Relaxed structures: MnBi2Te4

One point defect at a time was put into MnBi2Te4: Mn vacancy (site 2 of 2); Bi-on-Te antisite (site 3 of 4); Bi vacancy (7-fold site). The perfect cell has 28 atoms. Its lattice was held, and the atoms relaxed.

MnBi2Te4 (P-1), spin-polarized, not the ground state, relaxed in r2SCAN:
{"group": "P-1", "cell": {"a": 4.354, "b": 7.488, "c": 15.119, "alpha": 87.33, "beta": 81.72, "gamma": 73.1}, "sites": [["Bi", "2i", 0.1515, 0.0735, 0.6235], ["Bi", "2i", 0.2204, 0.4249, 0.134], ["Mn", "1a", 0, 0, 0], ["Mn", "1h", 0.5, 0.5, 0.5], ["Te", "2i", 0.1558, 0.2462, 0.4416], ["Te", "2i", 0.1585, 0.8585, 0.8245], ["Te", "2i", 0.3887, 0.27, 0.9529], ["Te", "2i", 0.4887, 0.3447, 0.6783]]}

A neutral Mn vacancy (site 2 of 2) in MnBi2Te4 (P-1), 28-atom cell, spin-polarized, not the ground state, relaxed in r2SCAN:
{"group": "P-1", "cell": {"a": 7.488, "b": 8.708, "c": 15.119, "alpha": 81.72, "beta": 87.33, "gamma": 73.1}, "sites": [["Bi", "2i", 0.0624, 0.8238, 0.6177], ["Bi", "2i", 0.0869, 0.3308, 0.6237], ["Bi", "2i", 0.4231, 0.3587, 0.1338], ["Bi", "2i", 0.4276, 0.8561, 0.1369], ["Mn", "1f", 0.5, 0, 0.5], ["Mn", "2i", 0.0001, 0.7513, 0], ["Te", "2i", 0.141, 0.6723, 0.175], ["Te", "2i", 0.1414, 0.1688, 0.1748], ["Te", "2i", 0.2352, 0.3293, 0.438], ["Te", "2i", 0.2608, 0.8427, 0.443], ["Te", "2i", 0.2686, 0.4444, 0.9526], ["Te", "2i", 0.2689, 0.9428, 0.9539], ["Te", "2i", 0.3356, 0.49, 0.6886], ["Te", "2i", 0.3595, 0.9926, 0.6714]]}

A neutral Mn vacancy (site 2 of 2) in MnBi2Te4 (P-1), 28-atom cell, spin-polarized, not the ground state, relaxed in PBEsol:
{"group": "P-1", "cell": {"a": 7.32, "b": 8.552, "c": 14.548, "alpha": 81.55, "beta": 87.71, "gamma": 73.0}, "sites": [["Bi", "2i", 0.0557, 0.826, 0.6221], ["Bi", "2i", 0.0767, 0.3329, 0.6247], ["Bi", "2i", 0.443, 0.3511, 0.1424], ["Bi", "2i", 0.4524, 0.8427, 0.1476], ["Mn", "1f", 0.5, 0, 0.5], ["Mn", "2i", 0.0014, 0.246, 0.0002], ["Te", "2i", 0.1408, 0.6727, 0.175], ["Te", "2i", 0.1449, 0.1664, 0.1742], ["Te", "2i", 0.2487, 0.3252, 0.4339], ["Te", "2i", 0.2612, 0.4459, 0.9543], ["Te", "2i", 0.2626, 0.8415, 0.4391], ["Te", "2i", 0.2632, 0.9435, 0.9548], ["Te", "2i", 0.3556, 0.4831, 0.686], ["Te", "2i", 0.3638, 0.9904, 0.6753]]}

A neutral Bi-on-Te antisite (site 3 of 4) in MnBi2Te4 (P-1), 28-atom cell, spin-polarized, not the ground state, relaxed in r2SCAN:
28
Lattice="7.1645 2.1771 -0.0262 0 8.7084 0 -0.0204 -2.1771 14.9619" pbc="T T T"
Mn 0.084 4.438 0.018
Te 1.95 2.194 0.691
Te 1.96 6.551 0.657
Bi 4.156 4.342 1.959
Bi 4.158 8.729 1.986
Te 6.199 2.184 2.553
Te 6.181 6.538 2.574
Te 2.426 2.141 4.825
Te 2.432 6.524 4.828
Bi 0.49 4.344 5.627
Bi 0.5 -0.026 5.654
Te 5.343 4.336 6.604
Te 5.353 8.677 6.623
Mn 3.536 2.148 7.473
Mn 3.542 6.513 7.485
Te 1.707 -0.028 8.376
Te 1.708 4.327 8.363
Bi 6.586 4.341 9.307
Bi 6.594 8.676 9.357
Te 4.635 2.153 10.14
Te 4.632 6.5 10.157
Te 0.985 2.202 12.342
Te 0.959 6.562 12.358
Bi 3.04 4.371 12.886
Bi 3.111 0.14 12.969
Bi 5.338 2.194 14.145
Te 5.219 6.536 14.225
Mn 0.027 6.49 14.945

A neutral Bi-on-Te antisite (site 3 of 4) in MnBi2Te4 (P-1), 28-atom cell, spin-polarized, not the ground state, relaxed in PBEsol:
28
Lattice="7.0004 2.1389 0.0032 0.001 8.5524 0 0.039 -2.1382 14.3895" pbc="T T T"
Mn 0.079 4.349 0.021
Mn 0.024 8.479 -0.001
Te 1.89 6.424 0.634
Te 1.84 2.125 0.67
Bi 3.945 4.25 1.952
Bi 3.92 8.559 2.055
Te 6.052 2.128 2.514
Te 6.031 6.402 2.507
Te 2.449 2.12 4.616
Te 2.462 6.43 4.623
Bi 0.461 -0.01 5.415
Bi 0.444 4.286 5.374
Te 5.198 4.282 6.306
Te 5.2 8.547 6.318
Mn 3.484 2.131 7.188
Mn 3.498 6.418 7.209
Te 1.774 -0.007 8.14
Te 1.772 4.272 8.112
Bi 6.541 4.281 9.016
Bi 6.551 8.543 9.07
Te 4.505 2.137 9.781
Te 4.515 6.408 9.811
Te 1.023 2.16 11.873
Te 0.972 6.428 11.89
Bi 3.204 4.248 12.306
Bi 3.183 0.062 12.377
Bi 5.314 2.154 13.603
Te 5.194 6.414 13.725

A neutral Bi vacancy (7-fold site) in MnBi2Te4 (P-1), 28-atom cell, spin-polarized, not the ground state, relaxed in r2SCAN:
27
Lattice="7.1645 2.1771 -0.0262 0 8.7084 0 -0.0204 -2.1771 14.9619" pbc="T T T"
Mn 0.096 4.442 0.045
Mn 0.09 8.68 0.093
Te 1.78 2.28 0.74
Te 1.936 6.561 0.788
Bi 4.382 4.39 2.145
Te 6.165 6.72 2.534
Te 6.098 2.007 2.564
Te 2.464 2.161 4.799
Te 2.464 6.503 4.8
Bi 0.457 0.007 5.409
Bi 0.49 4.323 5.45
Te 5.342 4.322 6.573
Te 5.313 8.676 6.614
Mn 3.489 6.516 7.435
Mn 3.493 2.146 7.453
Te 1.681 -0.034 8.289
Te 1.721 4.353 8.285
Bi 6.58 4.315 9.278
Bi 6.598 8.692 9.289
Te 4.59 6.5 10.032
Te 4.618 2.16 10.08
Te 1.053 2.192 12.406
Te 1.043 6.544 12.43
Bi 3.024 0.046 13.069
Bi 3.158 4.433 13.13
Te 5.508 6.442 14.023
Te 5.26 2.19 14.315

A neutral Bi vacancy (7-fold site) in MnBi2Te4 (P-1), 28-atom cell, spin-polarized, not the ground state, relaxed in PBEsol:
27
Lattice="7.0004 2.1389 0.0032 0.001 8.5524 0 0.039 -2.1382 14.3895" pbc="T T T"
Mn 0.071 4.344 0.056
Mn 0.099 8.527 0.13
Te 1.771 2.285 0.733
Te 1.834 6.361 0.76
Bi 4.127 4.293 2.158
Te 5.849 1.843 2.485
Te 5.961 6.673 2.469
Te 2.473 2.14 4.599
Te 2.47 6.387 4.601
Bi 0.392 0 5.154
Bi 0.44 4.254 5.217
Te 5.17 4.256 6.293
Te 5.174 8.547 6.343
Mn 3.442 2.123 7.178
Mn 3.438 6.399 7.167
Te 1.745 -0.025 8.022
Te 1.773 4.267 8.065
Bi 6.529 4.251 9.001
Bi 6.538 8.542 9.02
Te 4.48 2.124 9.742
Te 4.47 6.39 9.695
Te 1.081 2.143 11.926
Te 1.085 6.442 11.968
Bi 3.139 0.033 12.465
Bi 3.237 4.327 12.521
Te 5.509 6.34 13.497
Te 5.333 2.204 13.803
